Relaxed structures: CuPd(110) on LaAlO3(11−20) (rhombohedral perovskite structure)

The metal film is strained to fit the substrate, and the learned potential PET-MAD placed it. DFT then relaxed the substrate's upper half and the film's two nearest planes, with the rest of the film rigid.

The substrate's slab alone (8 Al, 8 La and 24 O atoms), relaxed in r2SCAN+rVV10:
40
Lattice="-0.0136 5.3435 0 -7.5637 0 0 0 0 29.092" pbc="T T F"
O -3.806 1.671 5.5
O -7.553 3.668 5.5
La -1.898 2.67 6.418
O -1.905 5.341 6.412
La -5.68 2.669 6.457
O -5.687 5.342 6.539
Al -3.764 0.216 6.594
Al -0.032 5.124 6.594
O -0.057 1.429 7.616
O -3.74 3.911 7.615
O -3.719 1.197 8.091
O -0.078 4.144 8.091
O -5.68 2.671 9.063
Al -7.558 2.665 9.187
Al -3.802 2.677 9.187
La -5.687 5.342 9.209
La -1.904 5.342 9.22
O -1.898 2.671 9.293
O -7.461 1.261 10.464
O -3.898 4.082 10.464
O -3.891 1.411 10.614
O -7.468 3.933 10.614
O -1.905 5.343 11.786
Al -3.795 0.005 11.891
La -5.68 2.671 11.869
La -1.899 2.671 11.858
Al -7.565 5.337 11.891
O -5.673 0 12.015
O -0.071 1.473 12.986
O -3.726 3.869 12.986
O -3.733 1.239 13.462
O -0.062 4.102 13.462
Al -0.025 2.452 14.483
O -5.68 2.67 14.538
Al -3.771 2.888 14.483
La -5.687 5.342 14.621
O -1.898 2.671 14.664
La -1.905 5.341 14.659
O -7.547 0.997 15.577
O -3.814 4.343 15.577

The strained film alone (12 Cu and 12 Pd atoms), relaxed in r2SCAN+rVV10:
24
Lattice="-0.0136 5.3435 0 -7.5637 0 0 0 0 29.092" pbc="T T F"
Cu -2.837 0.159 17.82
Pd -5.36 1.05 17.832
Cu -0.32 1.94 17.82
Pd -2.844 2.831 17.832
Cu -5.367 3.721 17.82
Pd -0.327 4.612 17.832
Cu -6.619 0.16 19.823
Pd -1.579 1.051 19.824
Cu -4.102 1.941 19.823
Pd -6.626 2.832 19.824
Cu -1.586 3.723 19.823
Pd -4.109 4.613 19.824
Cu -2.835 0.16 21.842
Pd -5.359 1.05 21.842
Cu -0.318 1.941 21.842
Pd -2.842 2.831 21.842
Cu -5.365 3.722 21.842
Pd -0.325 4.612 21.842
Cu -6.617 0.16 23.939
Pd -1.577 1.05 23.939
Cu -4.1 1.941 23.939
Pd -6.624 2.831 23.939
Cu -1.584 3.722 23.939
Pd -4.107 4.612 23.939
